Relaxed structures from a DFT study of N at the Σ11 (113)[1-10] symmetric tilt grain boundary in fcc Rh

They can include metastable forms and reference structures, such as a clean host or a free molecule. Learned potentials proposed many of the starting structures, and made any amorphous part.

A periodic cell (NRh168), relaxed in r2SCAN with the first 21 atoms held:
169
Lattice="9.4061 4.4566 0 0 8.9132 0 0 0 27.7499" pbc="T T T"
Rh 1.344 3.24 0
Rh 4.031 3.24 0
Rh 6.719 3.24 0
Rh 0 7.696 0
Rh 2.687 7.696 0
Rh 5.375 7.696 0
Rh 8.062 7.696 0
Rh 0 1.211 1.266
Rh 1.344 5.667 1.266
Rh 4.031 5.668 1.266
Rh 6.719 5.668 1.266
Rh 2.687 10.124 1.266
Rh 5.375 10.124 1.266
Rh 8.062 10.124 1.266
Rh 0 1.211 26.484
Rh 1.344 5.667 26.484
Rh 4.031 5.668 26.484
Rh 6.719 5.668 26.484
Rh 2.687 10.124 26.484
Rh 5.375 10.124 26.484
Rh 8.062 10.124 26.484
Rh 2.686 3.649 2.32
Rh 5.373 3.649 2.32
Rh 1.342 8.106 2.32
Rh 4.029 8.106 2.32
Rh 6.717 8.105 2.319
Rh 9.405 8.106 2.32
Rh 8.061 12.562 2.319
Rh 1.344 1.628 3.5
Rh 0.001 6.085 3.499
Rh 2.687 6.086 3.5
Rh 5.374 6.085 3.499
Rh 8.062 6.085 3.499
Rh 4.03 10.542 3.5
Rh 6.718 10.541 3.499
Rh 1.344 4.052 4.635
Rh 4.029 4.052 4.635
Rh 6.715 4.051 4.628
Rh 2.687 8.509 4.636
Rh 5.374 8.508 4.633
Rh 8.063 8.508 4.629
Rh 9.405 12.965 4.633
Rh 2.686 2.027 5.779
Rh 1.344 6.482 5.778
Rh 4.028 6.482 5.779
Rh 6.716 6.484 5.777
Rh 9.405 6.485 5.776
Rh 5.373 10.941 5.777
Rh 8.062 10.941 5.777
Rh 0 4.46 6.921
Rh 2.687 4.456 6.921
Rh 5.373 4.459 6.921
Rh 8.053 4.46 6.909
Rh 1.338 8.913 6.919
Rh 4.035 8.913 6.918
Rh 6.726 8.916 6.909
Rh 1.341 2.432 8.068
Rh 4.034 2.432 8.068
Rh 2.687 6.886 8.069
Rh 5.378 6.892 8.061
Rh 8.061 6.897 8.059
Rh 9.403 11.348 8.061
Rh 6.72 11.354 8.06
Rh 1.339 4.862 9.207
Rh 4.034 4.862 9.208
Rh 6.718 4.874 9.207
Rh 9.384 4.862 9.185
Rh 2.687 9.308 9.19
Rh 5.395 9.319 9.185
Rh 8.061 9.33 9.206
Rh 2.686 2.826 10.341
Rh 5.396 2.855 10.342
Rh 1.337 7.274 10.342
Rh 4.035 7.274 10.343
Rh 9.383 7.312 10.342
Rh 6.711 7.295 10.356
Rh 8.067 11.751 10.357
Rh 1.196 0.85 11.448
Rh 4.177 9.764 11.448
Rh 2.687 5.201 11.495
Rh 0.011 5.27 11.541
Rh 5.363 5.27 11.541
Rh 8.024 5.269 11.544
Rh 6.756 9.725 11.544
N 2.686 9.328 12.511
Rh 6.712 3.248 12.609
Rh 1.335 3.256 12.612
Rh 4.037 3.256 12.612
Rh 5.401 7.687 12.62
Rh 8.065 7.704 12.609
Rh 9.376 12.143 12.619
Rh 2.685 7.467 12.663
Rh 1.321 5.642 13.909
Rh 4.048 5.643 13.909
Rh 6.718 5.677 13.886
Rh 9.381 5.691 13.901
Rh 5.393 10.147 13.9
Rh 8.057 10.134 13.886
Rh 2.685 1.349 14.116
Rh 1.312 3.3 15.178
Rh 4.057 3.3 15.177
Rh 6.721 3.27 15.154
Rh 0.001 7.724 15.153
Rh 2.685 7.729 15.193
Rh 5.37 7.724 15.153
Rh 8.054 7.726 15.154
Rh 2.687 5.287 16.238
Rh 5.388 5.295 16.234
Rh 8.059 5.286 16.223
Rh 6.721 9.743 16.223
Rh 9.392 9.752 16.235
Rh 1.317 0.822 16.265
Rh 4.056 9.735 16.264
Rh 2.686 2.849 17.406
Rh 5.382 2.852 17.41
Rh 1.336 7.299 17.41
Rh 4.037 7.299 17.41
Rh 6.72 7.308 17.404
Rh 9.396 7.308 17.411
Rh 8.058 11.765 17.404
Rh 1.34 4.88 18.546
Rh 4.032 4.88 18.546
Rh 6.719 4.883 18.546
Rh 8.059 9.34 18.546
Rh 9.397 4.88 18.552
Rh 2.687 9.333 18.553
Rh 5.381 9.337 18.552
Rh 1.343 2.448 19.685
Rh 4.03 2.448 19.685
Rh 2.687 6.903 19.688
Rh 5.375 6.905 19.688
Rh 8.061 6.907 19.689
Rh 6.719 11.364 19.689
Rh 9.405 11.362 19.688
Rh 2.686 4.47 20.83
Rh 5.374 4.47 20.831
Rh 8.059 4.469 20.835
Rh 1.341 8.926 20.831
Rh 4.031 8.926 20.831
Rh 6.72 8.926 20.835
Rh 9.405 8.926 20.831
Rh 2.685 2.036 21.972
Rh 1.342 6.492 21.973
Rh 4.029 6.492 21.973
Rh 6.716 6.492 21.975
Rh 9.404 6.492 21.972
Rh 5.372 10.949 21.973
Rh 8.06 10.948 21.975
Rh 1.343 4.06 23.116
Rh 4.029 4.06 23.116
Rh 6.716 4.059 23.118
Rh 2.686 8.517 23.115
Rh 5.374 8.516 23.117
Rh 8.062 8.516 23.118
Rh 9.405 12.973 23.117
Rh 1.343 1.634 24.251
Rh 0 6.09 24.251
Rh 2.686 6.09 24.251
Rh 5.373 6.089 24.252
Rh 8.062 6.089 24.252
Rh 4.03 10.547 24.251
Rh 6.717 10.546 24.252
Rh 2.686 3.651 25.43
Rh 5.373 3.65 25.431
Rh 1.342 8.107 25.431
Rh 4.029 8.108 25.431
Rh 6.716 8.107 25.431
Rh 9.404 8.107 25.431
Rh 8.06 12.563 25.431

A periodic cell (NRh167), relaxed in r2SCAN with the first 21 atoms held:
168
Lattice="9.4061 4.4566 0 0 8.9132 0 0 0 27.7499" pbc="T T T"
Rh 1.344 3.24 0
Rh 4.031 3.24 0
Rh 6.719 3.24 0
Rh 0 7.696 0
Rh 2.687 7.696 0
Rh 5.375 7.696 0
Rh 8.062 7.696 0
Rh 0 1.211 1.266
Rh 1.344 5.667 1.266
Rh 4.031 5.668 1.266
Rh 6.719 5.668 1.266
Rh 2.687 10.124 1.266
Rh 5.375 10.124 1.266
Rh 8.062 10.124 1.266
Rh 0 1.211 26.484
Rh 1.344 5.667 26.484
Rh 4.031 5.668 26.484
Rh 6.719 5.668 26.484
Rh 2.687 10.124 26.484
Rh 5.375 10.124 26.484
Rh 8.062 10.124 26.484
Rh 0 3.65 2.326
Rh 2.688 3.65 2.326
Rh 5.376 3.65 2.328
Rh 1.344 8.105 2.326
Rh 4.033 8.105 2.327
Rh 6.719 8.107 2.33
Rh 8.062 12.562 2.327
Rh 1.347 1.628 3.507
Rh 0.002 6.083 3.509
Rh 2.691 6.085 3.509
Rh 5.379 6.085 3.51
Rh 8.065 6.085 3.509
Rh 4.035 10.542 3.508
Rh 6.72 10.542 3.511
Rh 1.348 4.051 4.648
Rh 4.035 4.052 4.646
Rh 6.723 4.051 4.648
Rh 0.004 8.507 4.645
Rh 2.692 8.508 4.645
Rh 5.378 8.509 4.649
Rh 8.065 8.509 4.649
Rh 0.007 2.025 5.789
Rh 2.692 2.026 5.792
Rh 1.348 6.484 5.795
Rh 4.037 6.482 5.794
Rh 6.729 6.484 5.802
Rh 5.374 10.941 5.805
Rh 8.065 10.939 5.794
Rh 0.008 4.458 6.939
Rh 2.695 4.459 6.941
Rh 5.384 4.458 6.94
Rh 8.072 4.456 6.934
Rh 1.352 8.916 6.94
Rh 4.035 8.916 6.939
Rh 6.726 8.915 6.945
Rh 1.356 2.435 8.085
Rh 4.039 2.436 8.09
Rh 0.009 6.886 8.085
Rh 2.699 6.892 8.086
Rh 5.384 6.887 8.083
Rh 8.071 6.888 8.081
Rh 6.729 11.344 8.088
Rh 0.015 0.405 9.226
Rh 1.365 4.864 9.245
Rh 4.045 4.864 9.232
Rh 6.731 4.859 9.23
Rh 2.689 9.327 9.235
Rh 5.377 9.314 9.233
Rh 8.08 9.318 9.244
Rh 0.035 2.811 10.347
Rh 2.67 2.842 10.398
Rh 5.377 2.841 10.371
Rh 1.352 7.284 10.382
Rh 4.046 7.299 10.369
Rh 6.744 7.296 10.369
Rh 8.074 11.738 10.374
Rh 0.063 5.23 11.532
Rh 2.735 5.267 11.529
Rh 8.085 5.265 11.524
Rh 6.7 9.732 11.527
Rh 4.022 9.752 11.55
Rh 1.357 0.856 11.564
Rh 5.393 5.274 11.551
Rh 6.733 3.245 12.612
Rh 4.007 3.256 12.602
Rh 8.103 7.632 12.619
Rh 0 7.747 12.607
Rh 2.703 7.731 12.61
Rh 5.393 7.72 12.61
N 0.143 4.322 13.369
Rh 9.396 5.622 13.868
Rh 4.035 5.674 13.862
Rh 6.709 5.67 13.875
Rh 1.424 5.766 13.869
Rh 5.376 10.129 13.872
Rh 8.078 10.075 13.902
Rh 2.676 10.164 13.851
Rh 1.246 3.302 14.868
Rh 3.999 3.258 15.117
Rh 6.708 3.255 15.142
Rh 5.355 7.719 15.145
Rh 2.681 7.735 15.151
Rh 8.002 7.668 15.198
Rh 9.383 12.19 15.152
Rh 1.335 0.867 16.155
Rh 2.677 5.286 16.2
Rh 5.356 5.28 16.201
Rh 8.049 5.263 16.222
Rh 6.692 9.735 16.217
Rh 9.397 9.738 16.239
Rh 4.019 9.754 16.201
Rh 2.65 2.855 17.337
Rh 5.353 2.847 17.372
Rh 1.329 7.304 17.376
Rh 4.014 7.3 17.381
Rh 6.695 7.295 17.397
Rh 9.402 7.296 17.381
Rh 8.045 11.75 17.387
Rh 1.336 4.873 18.516
Rh 4.013 4.87 18.512
Rh 6.701 4.868 18.524
Rh 9.4 4.872 18.518
Rh 2.67 9.336 18.506
Rh 5.354 9.331 18.522
Rh 8.05 9.327 18.522
Rh 1.337 2.446 19.654
Rh 4.015 2.445 19.655
Rh 2.677 6.901 19.666
Rh 5.361 6.898 19.669
Rh 8.058 6.898 19.658
Rh 6.706 11.356 19.666
Rh 9.396 11.357 19.667
Rh 2.679 4.466 20.812
Rh 5.364 4.466 20.81
Rh 8.054 4.465 20.812
Rh 1.336 8.924 20.807
Rh 4.019 8.922 20.81
Rh 6.708 8.922 20.807
Rh 9.399 8.923 20.811
Rh 5.361 10.946 21.949
Rh 2.677 2.033 21.955
Rh 1.335 6.489 21.957
Rh 4.021 6.487 21.962
Rh 6.713 6.489 21.951
Rh 9.399 6.488 21.956
Rh 8.053 10.944 21.957
Rh 1.337 4.057 23.102
Rh 4.025 4.057 23.104
Rh 6.713 4.058 23.1
Rh 2.681 8.514 23.103
Rh 5.367 8.513 23.102
Rh 8.055 8.514 23.1
Rh 9.4 12.971 23.102
Rh 1.34 1.632 24.242
Rh 2.682 6.087 24.244
Rh 5.371 6.088 24.243
Rh 8.058 6.089 24.24
Rh 4.027 10.545 24.242
Rh 6.712 10.545 24.239
Rh 9.401 10.544 24.242
Rh 2.683 3.65 25.424
Rh 5.371 3.65 25.423
Rh 1.339 8.107 25.424
Rh 4.027 8.107 25.424
Rh 6.714 8.107 25.422
Rh 9.401 8.107 25.423
Rh 8.057 12.563 25.422

A slab (NRh168), relaxed in r2SCAN with the first 21 atoms held:
169
Lattice="9.4061 4.4566 0 0 8.9132 0 0 0 39.15" pbc="T T F"
Rh 1.341 5.662 18.885
Rh 4.028 5.662 18.885
Rh 6.716 5.662 18.885
Rh 9.403 5.662 18.885
Rh 2.685 10.119 18.885
Rh 5.372 10.119 18.885
Rh 8.059 10.119 18.885
Rh 1.341 3.236 20.149
Rh 4.028 3.236 20.149
Rh 6.716 3.236 20.149
Rh 2.685 7.693 20.149
Rh 5.372 7.693 20.149
Rh 8.059 7.693 20.149
Rh 9.403 12.149 20.149
Rh 1.341 5.663 21.413
Rh 4.028 5.664 21.413
Rh 6.716 5.664 21.413
Rh 9.403 5.664 21.413
Rh 2.685 10.12 21.413
Rh 5.372 10.12 21.413
Rh 8.059 10.12 21.413
N 1.34 2.184 5.82
Rh 9.315 5.588 6.364
Rh 1.339 5.743 6.45
Rh 2.769 10.045 6.367
Rh 4.024 5.705 6.471
Rh 6.682 5.713 6.464
Rh 5.405 10.168 6.463
Rh 8.062 10.161 6.47
Rh 1.341 3.284 7.392
Rh 6.734 3.268 7.447
Rh 5.354 7.725 7.446
Rh 4.082 3.266 7.476
Rh 2.683 7.695 7.479
Rh 8.005 7.723 7.476
Rh 9.404 12.152 7.479
Rh 2.682 5.239 8.632
Rh 5.375 5.255 8.648
Rh 8.078 5.266 8.633
Rh 4.009 9.723 8.633
Rh 6.711 9.712 8.648
Rh 9.404 9.696 8.631
Rh 1.34 0.773 8.662
Rh 2.682 2.831 9.76
Rh 5.378 2.832 9.784
Rh 1.34 7.284 9.792
Rh 4.027 7.292 9.782
Rh 6.708 7.288 9.784
Rh 9.404 7.287 9.76
Rh 8.059 11.748 9.782
Rh 1.341 4.857 10.91
Rh 4.025 4.864 10.913
Rh 6.711 4.861 10.919
Rh 9.4 4.865 10.914
Rh 2.687 9.322 10.914
Rh 5.376 9.317 10.919
Rh 8.062 9.32 10.912
Rh 1.339 2.433 12.05
Rh 4.028 2.435 12.054
Rh 2.683 6.887 12.056
Rh 5.369 6.889 12.054
Rh 8.057 6.891 12.054
Rh 6.716 11.346 12.054
Rh 9.402 11.344 12.056
Rh 2.682 4.457 13.217
Rh 5.371 4.457 13.216
Rh 8.062 4.458 13.213
Rh 1.34 8.913 13.215
Rh 4.022 8.915 13.213
Rh 6.713 8.914 13.216
Rh 9.403 8.914 13.217
Rh 2.682 2.026 14.351
Rh 1.339 6.481 14.355
Rh 4.027 6.483 14.353
Rh 6.715 6.482 14.353
Rh 9.402 6.482 14.35
Rh 5.369 10.939 14.352
Rh 8.058 10.939 14.352
Rh 1.34 4.047 15.505
Rh 4.028 4.049 15.502
Rh 6.715 4.047 15.505
Rh 2.683 8.505 15.503
Rh 5.371 8.504 15.505
Rh 8.058 8.506 15.502
Rh 9.402 12.961 15.503
Rh 1.34 1.623 16.643
Rh 2.684 6.079 16.643
Rh 5.373 6.08 16.641
Rh 8.058 6.08 16.642
Rh 4.027 10.537 16.641
Rh 6.713 10.536 16.64
Rh 9.402 10.536 16.643
Rh 2.683 3.643 17.822
Rh 5.37 3.644 17.823
Rh 1.34 8.1 17.822
Rh 4.028 8.101 17.821
Rh 6.716 8.101 17.822
Rh 9.402 8.1 17.822
Rh 8.058 12.557 17.821
Rh 2.683 3.645 22.473
Rh 5.371 3.645 22.473
Rh 1.34 8.102 22.473
Rh 4.027 8.102 22.473
Rh 6.715 8.102 22.473
Rh 9.402 8.102 22.473
Rh 8.058 12.558 22.473
Rh 1.34 1.625 23.656
Rh 2.683 6.082 23.656
Rh 5.371 6.082 23.655
Rh 8.059 6.082 23.656
Rh 4.027 10.539 23.656
Rh 6.715 10.539 23.655
Rh 9.402 10.539 23.656
Rh 1.34 4.052 24.798
Rh 4.027 4.052 24.797
Rh 6.715 4.052 24.797
Rh 2.683 8.509 24.797
Rh 5.371 8.508 24.797
Rh 8.058 8.509 24.797
Rh 9.402 12.965 24.797
Rh 2.683 2.028 25.936
Rh 1.339 6.484 25.936
Rh 4.027 6.484 25.936
Rh 6.714 6.484 25.936
Rh 9.402 6.484 25.936
Rh 5.37 10.941 25.936
Rh 8.058 10.941 25.936
Rh 2.683 4.46 27.097
Rh 5.371 4.46 27.097
Rh 8.058 4.46 27.097
Rh 1.339 8.916 27.097
Rh 4.027 8.916 27.097
Rh 6.714 8.916 27.097
Rh 9.402 8.916 27.097
Rh 1.34 2.435 28.241
Rh 4.028 2.435 28.241
Rh 2.684 6.891 28.241
Rh 5.372 6.891 28.241
Rh 8.059 6.891 28.241
Rh 6.715 11.348 28.241
Rh 9.403 11.348 28.241
Rh 1.34 4.863 29.372
Rh 4.028 4.863 29.372
Rh 6.715 4.863 29.371
Rh 9.402 4.863 29.372
Rh 2.684 9.319 29.372
Rh 5.372 9.319 29.371
Rh 8.059 9.319 29.372
Rh 2.684 2.818 30.505
Rh 5.371 2.818 30.505
Rh 1.34 7.275 30.505
Rh 4.028 7.275 30.505
Rh 6.715 7.275 30.505
Rh 9.402 7.275 30.505
Rh 8.059 11.731 30.505
Rh 1.341 0.825 31.71
Rh 2.685 5.282 31.71
Rh 5.372 5.282 31.71
Rh 8.06 5.282 31.71
Rh 4.029 9.738 31.71
Rh 6.716 9.738 31.71
Rh 9.403 9.738 31.71
Rh 1.339 3.271 32.673
Rh 4.027 3.271 32.673
Rh 6.714 3.271 32.673
Rh 2.683 7.728 32.673
Rh 5.37 7.728 32.673
Rh 8.058 7.728 32.673
Rh 9.402 12.185 32.673

A slab (NRh168), relaxed in r2SCAN with the first 21 atoms held:
169
Lattice="9.4061 4.4566 0 0 8.9132 0 0 0 39.15" pbc="T T F"
Rh 1.341 5.662 18.885
Rh 4.028 5.662 18.885
Rh 6.716 5.662 18.885
Rh 9.403 5.662 18.885
Rh 2.685 10.119 18.885
Rh 5.372 10.119 18.885
Rh 8.059 10.119 18.885
Rh 1.341 3.236 20.149
Rh 4.028 3.236 20.149
Rh 6.716 3.236 20.149
Rh 2.685 7.693 20.149
Rh 5.372 7.693 20.149
Rh 8.059 7.693 20.149
Rh 9.403 12.149 20.149
Rh 1.341 5.663 21.413
Rh 4.028 5.664 21.413
Rh 6.716 5.664 21.413
Rh 9.403 5.664 21.413
Rh 2.685 10.12 21.413
Rh 5.372 10.12 21.413
Rh 8.059 10.12 21.413
N 2.685 4.234 6.174
Rh 1.33 5.671 6.433
Rh 4.037 5.671 6.432
Rh 2.683 10.038 6.434
Rh 6.699 5.705 6.48
Rh 9.373 5.666 6.466
Rh 5.401 10.122 6.466
Rh 8.073 10.161 6.48
Rh 1.356 3.226 7.35
Rh 4.012 3.226 7.351
Rh 6.711 3.254 7.438
Rh 8.064 7.711 7.438
Rh 0.004 7.716 7.451
Rh 2.685 7.722 7.465
Rh 5.367 7.716 7.453
Rh 1.338 0.803 8.637
Rh 4.029 9.716 8.637
Rh 2.684 5.266 8.707
Rh 5.377 5.255 8.653
Rh 8.049 5.257 8.652
Rh 6.724 9.714 8.652
Rh 9.396 9.711 8.653
Rh 0.005 2.841 9.761
Rh 2.684 2.823 9.792
Rh 5.363 2.841 9.761
Rh 1.34 7.29 9.777
Rh 4.028 7.29 9.778
Rh 6.714 7.289 9.774
Rh 8.06 11.744 9.774
Rh 1.335 4.86 10.914
Rh 4.032 4.861 10.914
Rh 6.718 4.857 10.918
Rh 9.401 4.864 10.907
Rh 2.684 9.318 10.912
Rh 5.373 9.32 10.907
Rh 8.056 9.314 10.918
Rh 4.031 2.435 12.05
Rh 1.335 2.435 12.05
Rh 2.683 6.89 12.057
Rh 5.373 6.891 12.055
Rh 8.055 6.889 12.058
Rh 6.718 11.346 12.057
Rh 9.401 11.348 12.055
Rh 2.683 4.457 13.22
Rh 5.37 4.458 13.218
Rh 8.059 4.458 13.214
Rh 1.34 8.916 13.215
Rh 4.027 8.916 13.215
Rh 6.714 8.915 13.215
Rh 9.402 8.915 13.218
Rh 9.403 6.483 14.349
Rh 5.369 10.94 14.349
Rh 2.683 2.024 14.351
Rh 1.339 6.482 14.352
Rh 4.027 6.482 14.351
Rh 6.715 6.482 14.352
Rh 8.057 10.939 14.352
Rh 1.34 4.048 15.505
Rh 4.028 4.048 15.505
Rh 6.716 4.048 15.508
Rh 2.683 8.505 15.503
Rh 5.371 8.505 15.503
Rh 8.057 8.505 15.508
Rh 9.402 12.962 15.503
Rh 1.339 1.623 16.641
Rh 2.684 6.08 16.642
Rh 5.373 6.081 16.64
Rh 8.059 6.08 16.642
Rh 4.028 10.536 16.641
Rh 6.715 10.537 16.642
Rh 9.401 10.537 16.64
Rh 2.684 3.644 17.822
Rh 5.371 3.644 17.822
Rh 1.34 8.1 17.822
Rh 4.027 8.1 17.821
Rh 6.714 8.1 17.821
Rh 9.402 8.101 17.822
Rh 8.059 12.557 17.821
Rh 2.683 3.645 22.473
Rh 5.371 3.645 22.473
Rh 1.34 8.102 22.473
Rh 4.027 8.102 22.473
Rh 6.714 8.102 22.473
Rh 9.402 8.102 22.473
Rh 8.058 12.559 22.473
Rh 1.34 1.626 23.655
Rh 2.683 6.082 23.655
Rh 5.371 6.082 23.655
Rh 8.058 6.082 23.655
Rh 4.027 10.539 23.656
Rh 6.715 10.539 23.655
Rh 9.402 10.539 23.655
Rh 1.34 4.052 24.797
Rh 4.027 4.052 24.797
Rh 6.715 4.052 24.797
Rh 2.683 8.509 24.798
Rh 5.371 8.509 24.797
Rh 8.058 8.509 24.797
Rh 9.402 12.965 24.797
Rh 2.683 2.028 25.936
Rh 1.339 6.485 25.935
Rh 4.027 6.484 25.935
Rh 6.714 6.484 25.936
Rh 9.402 6.484 25.935
Rh 5.37 10.941 25.936
Rh 8.058 10.941 25.935
Rh 2.683 4.46 27.097
Rh 5.371 4.46 27.096
Rh 8.058 4.46 27.096
Rh 1.34 8.917 27.096
Rh 4.027 8.917 27.097
Rh 6.714 8.917 27.096
Rh 9.402 8.917 27.097
Rh 1.34 2.435 28.241
Rh 4.028 2.435 28.241
Rh 2.684 6.892 28.241
Rh 5.372 6.892 28.241
Rh 8.059 6.892 28.241
Rh 6.715 11.349 28.241
Rh 9.403 11.349 28.241
Rh 1.34 4.863 29.371
Rh 4.028 4.863 29.371
Rh 6.715 4.863 29.371
Rh 9.402 4.863 29.371
Rh 2.684 9.32 29.371
Rh 5.371 9.32 29.371
Rh 8.059 9.32 29.371
Rh 2.684 2.819 30.505
Rh 5.371 2.819 30.505
Rh 1.34 7.275 30.505
Rh 4.028 7.275 30.505
Rh 6.715 7.275 30.505
Rh 9.402 7.275 30.505
Rh 8.059 11.732 30.505
Rh 1.341 0.826 31.71
Rh 2.685 5.282 31.71
Rh 5.372 5.282 31.71
Rh 8.06 5.282 31.71
Rh 4.029 9.739 31.71
Rh 6.716 9.739 31.71
Rh 9.403 9.739 31.71
Rh 1.339 3.272 32.673
Rh 4.027 3.272 32.673
Rh 6.714 3.272 32.673
Rh 2.683 7.729 32.673
Rh 5.371 7.729 32.673
Rh 8.058 7.729 32.673
Rh 9.402 12.185 32.673

A slab (NRh168), relaxed in r2SCAN with the first 21 atoms held:
169
Lattice="9.4061 4.4566 0 0 8.9132 0 0 0 39.15" pbc="T T F"
Rh 1.341 5.662 18.885
Rh 4.028 5.662 18.885
Rh 6.716 5.662 18.885
Rh 9.403 5.662 18.885
Rh 2.685 10.119 18.885
Rh 5.372 10.119 18.885
Rh 8.059 10.119 18.885
Rh 1.341 3.236 20.149
Rh 4.028 3.236 20.149
Rh 6.716 3.236 20.149
Rh 2.685 7.693 20.149
Rh 5.372 7.693 20.149
Rh 8.059 7.693 20.149
Rh 9.403 12.149 20.149
Rh 1.341 5.663 21.413
Rh 4.028 5.664 21.413
Rh 6.716 5.664 21.413
Rh 9.403 5.664 21.413
Rh 2.685 10.12 21.413
Rh 5.372 10.12 21.413
Rh 8.059 10.12 21.413
N 1.341 1.199 5.244
Rh 9.334 5.674 6.327
Rh 2.754 10.129 6.328
Rh 1.34 5.695 6.471
Rh 4.02 5.7 6.472
Rh 6.707 5.706 6.47
Rh 5.38 10.162 6.47
Rh 8.066 10.155 6.473
Rh 6.719 3.256 7.441
Rh 5.369 7.713 7.441
Rh 1.341 3.274 7.498
Rh 4.032 3.253 7.456
Rh 2.689 7.702 7.474
Rh 8.056 7.709 7.455
Rh 9.398 12.16 7.473
Rh 1.341 0.79 8.644
Rh 2.685 5.248 8.647
Rh 5.376 5.252 8.647
Rh 8.066 5.255 8.63
Rh 4.021 9.712 8.629
Rh 6.711 9.709 8.646
Rh 9.402 9.704 8.646
Rh 2.685 2.833 9.773
Rh 5.37 2.828 9.776
Rh 1.341 7.298 9.777
Rh 4.034 7.297 9.778
Rh 6.717 7.285 9.776
Rh 9.401 7.289 9.773
Rh 8.053 11.754 9.778
Rh 1.341 4.862 10.914
Rh 4.028 4.861 10.916
Rh 6.704 4.86 10.93
Rh 9.396 4.866 10.907
Rh 2.691 9.323 10.907
Rh 5.384 9.317 10.93
Rh 8.06 9.318 10.915
Rh 2.683 6.891 12.05
Rh 1.34 2.431 12.053
Rh 4.028 2.433 12.054
Rh 5.368 6.888 12.052
Rh 8.057 6.889 12.054
Rh 6.717 11.345 12.053
Rh 9.403 11.348 12.05
Rh 2.682 4.458 13.217
Rh 5.372 4.456 13.217
Rh 8.065 4.459 13.213
Rh 1.339 8.915 13.217
Rh 4.02 8.916 13.212
Rh 6.712 8.913 13.216
Rh 9.403 8.915 13.217
Rh 2.683 2.025 14.352
Rh 1.339 6.482 14.351
Rh 4.026 6.483 14.352
Rh 6.715 6.481 14.355
Rh 9.403 6.482 14.353
Rh 5.37 10.937 14.354
Rh 8.059 10.939 14.352
Rh 1.34 4.048 15.503
Rh 4.03 4.049 15.501
Rh 6.716 4.048 15.505
Rh 2.683 8.505 15.504
Rh 5.37 8.504 15.504
Rh 8.056 8.505 15.501
Rh 9.402 12.961 15.505
Rh 1.34 1.624 16.643
Rh 2.684 6.079 16.641
Rh 5.371 6.08 16.642
Rh 8.059 6.081 16.643
Rh 4.027 10.537 16.642
Rh 6.715 10.537 16.641
Rh 9.402 10.535 16.641
Rh 2.683 3.644 17.823
Rh 5.37 3.644 17.823
Rh 1.34 8.1 17.822
Rh 4.027 8.1 17.821
Rh 6.716 8.1 17.823
Rh 9.403 8.101 17.823
Rh 8.059 12.557 17.821
Rh 2.683 3.645 22.473
Rh 5.37 3.645 22.473
Rh 1.34 8.101 22.473
Rh 4.027 8.102 22.473
Rh 6.715 8.101 22.474
Rh 9.402 8.101 22.473
Rh 8.058 12.558 22.473
Rh 1.34 1.625 23.656
Rh 2.684 6.082 23.656
Rh 5.371 6.082 23.656
Rh 8.059 6.082 23.656
Rh 4.027 10.539 23.656
Rh 6.715 10.539 23.656
Rh 9.402 10.538 23.656
Rh 1.34 4.051 24.799
Rh 4.027 4.051 24.798
Rh 6.715 4.051 24.798
Rh 2.683 8.508 24.798
Rh 5.371 8.508 24.798
Rh 8.058 8.508 24.798
Rh 9.402 12.964 24.798
Rh 2.683 2.027 25.937
Rh 1.339 6.483 25.936
Rh 4.027 6.483 25.936
Rh 6.714 6.483 25.936
Rh 9.402 6.483 25.937
Rh 5.37 10.94 25.937
Rh 8.058 10.94 25.936
Rh 2.683 4.458 27.098
Rh 5.371 4.458 27.098
Rh 8.058 4.458 27.098
Rh 1.339 8.915 27.098
Rh 4.027 8.915 27.098
Rh 6.714 8.915 27.098
Rh 9.402 8.915 27.098
Rh 1.34 2.433 28.242
Rh 4.028 2.433 28.242
Rh 2.684 6.89 28.242
Rh 5.372 6.89 28.242
Rh 8.059 6.89 28.242
Rh 6.715 11.347 28.242
Rh 9.403 11.347 28.242
Rh 1.34 4.861 29.373
Rh 4.027 4.861 29.373
Rh 6.715 4.861 29.373
Rh 9.402 4.861 29.373
Rh 2.684 9.318 29.373
Rh 5.371 9.318 29.373
Rh 8.059 9.318 29.373
Rh 2.684 2.817 30.507
Rh 5.371 2.816 30.507
Rh 1.34 7.273 30.507
Rh 4.028 7.273 30.507
Rh 6.715 7.273 30.507
Rh 9.402 7.273 30.507
Rh 8.059 11.73 30.507
Rh 1.341 0.823 31.712
Rh 2.685 5.28 31.712
Rh 5.372 5.28 31.712
Rh 8.06 5.28 31.712
Rh 4.029 9.736 31.712
Rh 6.716 9.736 31.712
Rh 9.403 9.736 31.712
Rh 1.339 3.269 32.675
Rh 4.027 3.269 32.675
Rh 6.714 3.269 32.675
Rh 2.683 7.726 32.675
Rh 5.37 7.726 32.675
Rh 8.058 7.726 32.675
Rh 9.402 12.183 32.675
